Relaxed surfaces of NbOsSi (Pnma)

Miller indices refer to the conventional cell with roughly a = 6.3 Å, b = 3.9 Å, c = 7.3 Å. A slab's termination, or an adsorbate's site, needn't be the most stable one. Unless it was free, the lattice is the bulk crystal's, which may come from another functional.

A (101) slab (12 Nb, 12 Os and 12 Si atoms), relaxed in r2SCAN:
36
Lattice="3.8955 0 0 0 9.6325 0 0 0 27.6312" pbc="T T F"
Si 0.974 0.292 7.245
Nb 2.922 2.272 7.714
Nb 0.974 7.21 7.804
Os 2.922 5.182 8.063
Si 0.974 3.898 8.487
Os 2.922 9.271 8.561
Os 0.974 1.593 9.355
Si 2.922 7.072 9.611
Os 0.974 5.72 10.054
Nb 2.922 3.619 10.511
Si 2.922 0.892 10.674
Nb 0.974 8.622 10.702
Si 0.974 4.545 12.171
Nb 2.922 6.486 12.224
Nb 0.974 1.823 12.318
Os 2.922 9.314 12.786
Os 2.922 3.832 13.393
Si 0.974 8.034 13.373
Os 0.974 5.8 14.239
Si 2.922 1.598 14.259
Os 0.974 0.319 14.845
Nb 2.922 7.809 15.313
Nb 0.974 3.147 15.407
Si 2.922 5.087 15.46
Nb 2.922 1.01 16.93
Si 0.974 8.741 16.957
Nb 0.974 6.013 17.12
Os 2.922 3.912 17.578
Si 0.974 2.561 18.02
Os 2.922 8.039 18.276
Os 0.974 0.361 19.07
Si 2.922 5.734 19.144
Os 0.974 4.451 19.568
Nb 2.922 2.422 19.827
Nb 0.974 7.36 19.917
Si 2.922 9.34 20.386

A (210) slab (20 Nb, 20 Os and 20 Si atoms), relaxed in r2SCAN:
60
Lattice="7.2694 0 0 0 10.0319 0 0 0 26.0853" pbc="T T F"
Si 4.496 0.342 7.487
Si 6.409 5.357 7.487
Nb 5.939 2.661 7.881
Nb 4.965 7.677 7.881
Os 4.127 4.914 8.079
Os 6.777 9.93 8.079
Os 3.286 2.265 8.263
Os 0.349 7.281 8.263
Si 0.994 1.726 8.646
Si 2.64 6.742 8.646
Nb 1.419 4.409 8.734
Nb 2.215 9.425 8.734
Si 4.498 3.468 9.932
Si 6.406 8.484 9.932
Nb 4.899 0.764 10.193
Nb 6.005 5.78 10.193
Os 6.831 2.891 10.36
Os 4.073 7.907 10.36
Os 0.484 0.275 10.676
Os 3.151 5.291 10.676
Nb 2.336 2.304 11.018
Nb 1.298 7.319 11.018
Si 0.92 4.669 11.356
Si 2.715 9.685 11.356
Si 6.397 1.377 12.346
Si 4.507 6.393 12.346
Nb 4.945 3.672 12.474
Nb 5.959 8.688 12.474
Os 4.092 0.878 12.92
Os 6.812 5.894 12.92
Os 0.458 3.182 13.165
Os 3.177 8.198 13.165
Nb 1.31 0.388 13.611
Nb 2.325 5.404 13.611
Si 2.763 2.682 13.739
Si 0.872 7.698 13.739
Si 6.35 4.406 14.729
Si 4.554 9.422 14.729
Nb 5.971 1.756 15.067
Nb 4.933 6.772 15.067
Os 4.119 3.785 15.409
Os 6.785 8.801 15.409
Os 3.197 1.169 15.725
Os 0.438 6.185 15.725
Nb 1.265 3.296 15.893
Nb 2.37 8.312 15.893
Si 0.864 0.591 16.154
Si 2.771 5.607 16.154
Si 4.629 2.334 17.439
Nb 5.85 4.667 17.351
Si 6.275 7.35 17.439
Nb 5.054 9.683 17.351
Os 6.921 1.794 17.822
Os 3.983 6.81 17.822
Os 3.142 4.162 18.006
Os 0.493 9.178 18.006
Nb 2.304 1.399 18.204
Nb 1.331 6.415 18.204
Si 0.861 3.718 18.598
Si 2.774 8.734 18.598

A (112) slab (20 Nb, 20 Os and 20 Si atoms), relaxed in r2SCAN:
60
Lattice="7.424 0 0 -3.3359 9.8403 0 0 0 25.967" pbc="T T F"
Si -0.562 7.375 7.403
Si 2.352 4.93 7.543
Os 0.876 9.386 7.656
Nb 4.37 6.637 8.042
Nb 6.357 1.818 8.103
Os 1.475 2.806 8.082
Os 4.525 3.962 8.215
Si 3.641 1.721 8.421
Si 3.164 8.993 8.407
Nb -0.283 4.902 8.461
Os 1.653 6.997 8.529
Nb -1.695 9.665 8.498
Os -0.935 7.312 9.874
Si 0.326 2.833 10.123
Si 5.06 5.378 10.137
Nb 1.054 9.506 10.147
Nb 2.463 4.587 10.236
Os 7.084 0.543 10.466
Os 2.382 1.637 10.539
Nb 5.095 2.717 10.691
Nb 3.645 7.572 10.75
Si 1.114 6.829 10.968
Si -1.608 9.248 11.132
Os -0.301 4.84 11.237
Os 4.419 5.019 12.349
Si 5.701 0.593 12.433
Si 2.981 3.065 12.409
Nb 0.355 2.262 12.749
Nb -1.088 7.126 12.715
Os 1.726 8.183 12.904
Os -3.017 9.263 13.063
Nb 1.689 5.343 13.218
Nb 3.132 0.479 13.252
Si 3.767 7.012 13.534
Os 5.049 2.586 13.618
Si -0.937 4.54 13.558
Os 2.345 2.766 14.73
Si 0.316 8.198 14.835
Si 0.93 0.776 14.999
Nb 5.823 0.033 15.217
Nb 4.373 4.889 15.276
Os -0.338 5.968 15.428
Os 2.384 7.062 15.501
Nb -0.419 3.019 15.731
Si 4.408 2.228 15.83
Si 1.718 4.772 15.844
Nb -2.346 7.939 15.82
Os 2.979 0.293 16.093
Os 0.391 0.608 17.438
Nb 2.327 2.703 17.506
Si -1.597 5.885 17.546
Nb 0.403 7.781 17.469
Si 2.968 8.453 17.56
Os 4.943 3.643 17.752
Nb 5.098 0.968 17.925
Os 0.569 4.799 17.885
Nb 3.111 5.787 17.864
Os -2.168 8.06 18.311
Si -0.308 2.675 18.424
Si 2.606 0.23 18.564

A (111) slab (16 Nb, 16 Os and 16 Si atoms), relaxed in r2SCAN:
48
Lattice="7.424 0 0 2.044 7.99 0 0 0 26.5411" pbc="T T F"
Si 7.659 2.184 7.723
Si 8.217 6.255 7.69
Nb 2.25 3.978 7.886
Os 6.874 4.386 8.232
Os 2.38 1.322 8.673
Nb 5.045 2.178 8.678
Os 6.967 0.176 8.796
Os 4.463 4.849 9.164
Nb 6.24 7.115 9.17
Si 3.645 7.11 9.495
Si 2.985 3.158 10.108
Nb 1.555 5.419 10.153
Nb 7.819 2.538 10.406
Si 6.469 4.811 10.571
Si 5.72 0.745 10.755
Os 5.046 3.014 11.269
Nb 3.006 0.816 11.42
Os 2.404 7.826 11.557
Nb 4.295 5.744 11.894
Os 7.089 6.764 11.871
Os 2.364 3.595 12.313
Si 1.759 5.892 12.838
Si 0.945 1.72 12.962
Nb 7.065 4.133 13.111
Nb 5.739 1.105 13.43
Si 4.435 3.518 13.579
Si 5.665 7.336 13.703
Os 3.016 1.642 14.228
Nb 3.129 7.483 14.647
Os 7.759 6.463 14.67
Os 5.02 5.402 14.984
Nb 2.373 4.422 15.121
Os 7.758 2.224 15.272
Si 7.084 4.493 15.786
Si 6.335 0.427 15.97
Nb 4.984 2.7 16.135
Si 2.395 2.079 16.433
Nb 5.869 7.808 16.388
Si 3.779 6.118 17.046
Os 0.917 0.388 17.377
Nb 8.608 6.112 17.372
Os 5.837 5.061 17.745
Nb 7.759 3.06 17.863
Os 3 3.916 17.868
Os 5.929 0.851 18.309
Nb 3.13 1.259 18.655
Si 5.145 3.054 18.818
Si 6.631 6.973 18.851

A (013) slab (20 Nb, 20 Os and 20 Si atoms), relaxed in r2SCAN:
60
Lattice="6.3199 0 0 0 13.7629 0 0 0 23.8721" pbc="T T F"
Si 1.382 3.512 7.425
Si 1.778 10.394 7.425
Nb 0.317 1.011 7.614
Nb 2.843 7.893 7.614
Os 1.057 5.954 7.853
Si 4.933 6.268 7.867
Os 2.103 12.835 7.853
Si 4.547 13.149 7.867
Os 5.28 3.842 8.017
Os 4.2 10.724 8.017
Nb 3.416 1.783 8.356
Nb 6.064 8.665 8.356
Nb 3.02 4.877 9.277
Nb 0.14 11.759 9.277
Os 0.982 2.741 9.711
Os 2.178 9.622 9.711
Si 1.532 0.421 9.81
Si 1.627 7.302 9.81
Os 5.421 0.539 9.997
Os 4.059 7.42 9.997
Si 4.955 2.965 10.168
Si 4.525 9.846 10.168
Nb 6.1 5.464 10.264
Nb 3.38 12.346 10.264
Nb 3.158 1.581 11.513
Nb 0.002 8.462 11.513
Si 1.779 3.905 11.615
Si 1.381 10.786 11.615
Os 2.155 6.238 11.833
Os 1.005 13.119 11.833
Os 4.165 4.217 12.039
Os 5.315 11.099 12.039
Si 4.541 6.55 12.257
Si 4.939 13.432 12.257
Nb 6.318 1.993 12.36
Nb 3.162 8.874 12.36
Nb 0.22 4.991 13.608
Nb 2.94 11.872 13.608
Si 1.795 0.609 13.704
Si 1.365 7.491 13.704
Os 2.261 3.035 13.875
Os 0.899 9.916 13.875
Si 4.692 3.153 14.062
Si 4.787 10.034 14.062
Os 4.142 0.833 14.161
Os 5.338 7.714 14.161
Nb 3.3 5.578 14.595
Nb 6.18 12.459 14.595
Nb 0.256 1.79 15.516
Nb 2.904 8.672 15.516
Os 1.04 6.613 15.856
Os 2.12 13.494 15.856
Si 1.387 4.187 16.006
Os 5.263 4.501 16.019
Si 1.773 11.069 16.006
Os 4.217 11.383 16.019
Nb 3.477 2.562 16.258
Nb 6.003 9.444 16.258
Si 4.542 0.062 16.447
Si 4.937 6.943 16.447

A (012) slab (16 Nb, 16 Os and 16 Si atoms), relaxed in r2SCAN:
48
Lattice="6.3199 0 0 0 10.6557 0 0 0 24.7664" pbc="T T F"
Si 1.765 6.647 7.622
Os 2.347 9.05 7.712
Si 4.717 9.344 7.7
Nb 3.274 0.954 7.804
Nb 2.92 4.325 8.245
Os 4.228 7.021 8.151
Os 1.089 2.537 8.736
Nb 6.072 5.256 8.812
Si 4.991 2.832 8.874
Si 1.292 0.116 9.061
Os 5.313 0.454 9.31
Nb 0.169 8.272 9.356
Os 2.194 6.362 10.039
Nb 3.265 9.152 10.056
Si 1.667 4.072 10.503
Si 4.519 6.679 10.463
Nb 3.048 1.622 10.603
Os 4.091 4.273 10.735
Nb 6.177 2.32 11.347
Os 0.967 10.251 11.382
Si 1.434 7.918 11.733
Si 4.911 10.6 11.705
Nb 0.058 5.59 11.971
Os 5.331 8.271 12.033
Os 2.171 3.44 12.734
Nb 3.218 6.122 12.795
Si 4.594 3.793 13.034
Si 1.751 1.111 13.061
Os 4.127 1.46 13.384
Nb 3.017 9.391 13.419
Os 0.931 7.439 14.032
Nb 6.208 10.089 14.163
Si 1.359 5.032 14.303
Si 4.826 7.639 14.263
Nb 0.105 2.559 14.71
Os 5.354 5.349 14.727
Nb 3.329 3.439 15.41
Os 2.153 0.602 15.456
Si 4.452 0.939 15.705
Si 1.832 8.879 15.893
Nb 2.912 6.456 15.954
Os 4.249 9.174 16.031
Nb 6.08 7.387 16.522
Os 1.068 4.69 16.616
Nb 0.114 0.101 16.962
Si 1.557 2.367 17.067
Os 5.507 2.661 17.054
Si 4.925 5.064 17.144

A (110) slab (16 Nb, 16 Os and 16 Si atoms), relaxed in r2SCAN:
48
Lattice="7.2694 0 0 0 7.424 0 0 0 27.919" pbc="T T F"
Nb 5.926 1.072 7.832
Si 6.385 3.605 8.016
Si 0.947 7.224 8.125
Os 3.39 0.098 8.189
Os 4.119 2.911 8.604
Nb 1.311 2.401 9.055
Nb 4.925 5.607 9.078
Os 0.384 5.137 9.323
Si 2.665 4.481 9.725
Si 4.497 0.982 10.006
Os 6.801 0.341 10.11
Nb 2.246 7.025 10.539
Nb 6.013 3.121 10.759
Os 3.129 2.492 11.171
Si 6.403 5.721 11.354
Si 0.883 1.732 11.605
Os 4.062 5.083 11.692
Nb 1.285 4.329 12.179
Nb 4.979 0.433 12.477
Os 0.446 7.12 12.804
Si 4.53 3.021 13.055
Si 2.752 6.466 13.176
Os 6.823 2.341 13.495
Nb 2.333 1.673 13.961
Nb 5.967 5.105 13.958
Os 3.188 4.437 14.424
Si 6.387 0.312 14.743
Si 0.896 3.757 14.864
Os 4.081 7.082 15.115
Nb 1.344 6.345 15.442
Nb 4.92 2.449 15.74
Os 0.427 1.695 16.227
Si 4.518 5.046 16.314
Si 2.768 1.057 16.565
Os 6.763 4.286 16.748
Nb 2.379 3.657 17.16
Nb 5.88 7.177 17.38
Os 3.166 6.437 17.809
Si 0.862 5.796 17.913
Si 6.3 2.297 18.194
Os 4.019 1.641 18.596
Nb 1.291 1.171 18.841
Nb 4.945 4.377 18.864
Os 0.484 3.867 19.315
Os 7.025 6.68 19.73
Si 4.582 6.978 19.794
Si 2.75 3.173 19.903
Nb 2.292 5.706 20.087

A (100) slab (32 Nb, 32 Os and 32 Si atoms), relaxed in r2SCAN:
96
Lattice="7.2694 0 0 0 15.5819 0 0 0 27.659" pbc="T T F"
Nb 5.517 1.054 7.749
Nb 5.474 12.415 7.844
Nb 2.232 14.522 8.019
Nb 2.253 3.135 8.068
Si 1.445 9.227 8.318
Os 6.89 14.497 8.438
Os 6.981 3.019 8.549
Os 6.775 10.382 8.704
Si 0.849 12.386 8.802
Si 0.798 0.98 8.851
Si 0.794 5.169 8.878
Os 7.187 7.455 8.975
Si 4.664 3.217 9.1
Si 4.781 6.831 9.111
Si 4.251 10.434 9.131
Si 4.614 14.584 9.166
Os 3.228 1.063 9.317
Os 3.229 12.635 9.475
Os 3.164 5.069 9.64
Os 3.08 8.442 9.701
Nb 5.941 0.981 10.56
Nb 5.996 4.948 10.612
Nb 5.955 12.594 10.583
Nb 5.861 8.73 10.691
Nb 1.277 14.562 10.725
Nb 1.292 3.074 10.791
Nb 1.239 10.725 10.841
Nb 1.25 6.729 11.009
Os 4.091 2.95 11.441
Os 4.021 10.67 11.543
Os 4.106 14.608 11.469
Os 4.129 6.812 11.672
Si 2.746 0.995 11.912
Si 2.776 12.654 12.016
Si 2.821 4.875 12.131
Si 2.718 8.732 12.116
Si 6.324 2.958 12.386
Si 6.379 14.577 12.386
Si 6.279 10.713 12.484
Si 6.331 6.794 12.587
Os 0.437 0.982 12.735
Os 0.472 12.629 12.833
Os 0.471 4.883 12.918
Os 0.392 8.764 12.878
Nb 4.882 0.951 13.607
Nb 4.903 12.693 13.697
Nb 4.917 4.883 13.775
Nb 4.877 8.739 13.808
Nb 2.353 2.908 13.884
Nb 2.392 14.634 13.851
Nb 2.366 10.68 13.962
Nb 2.387 6.84 14.052
Os 6.798 2.908 14.741
Os 6.798 10.744 14.826
Os 6.878 14.609 14.781
Os 6.832 6.809 14.924
Si 0.938 0.997 15.072
Si 0.99 12.66 15.175
Si 0.945 4.833 15.273
Si 0.89 8.796 15.273
Si 4.448 2.916 15.528
Si 4.552 14.641 15.543
Si 4.493 10.719 15.643
Si 4.523 6.796 15.747
Os 3.14 0.979 15.987
Os 3.248 12.703 16.116
Os 3.178 4.841 16.218
Os 3.163 8.765 16.19
Nb 6.02 1.062 16.65
Nb 6.031 12.648 16.818
Nb 5.977 4.717 16.868
Nb 5.992 8.811 16.934
Nb 1.274 2.843 17.047
Nb 1.408 14.642 16.968
Nb 1.329 6.81 17.099
Nb 1.314 10.778 17.076
Os 4.105 2.722 18.019
Os 4.19 14.931 17.958
Os 4.04 10.738 18.184
Os 4.042 6.728 18.342
Si 2.489 0.96 18.548
Si 2.655 8.789 18.493
Si 3.019 12.939 18.528
Si 2.606 4.574 18.559
Os 0.082 0.336 18.684
Si 6.475 2.621 18.781
Si 6.471 6.811 18.808
Si 6.42 10.987 18.857
Os 0.495 12.991 18.955
Os 0.289 4.772 19.11
Os 0.379 8.876 19.221
Si 5.824 14.146 19.341
Nb 5.016 4.656 19.591
Nb 5.038 8.851 19.64
Nb 1.795 10.958 19.815
Nb 1.752 6.737 19.91
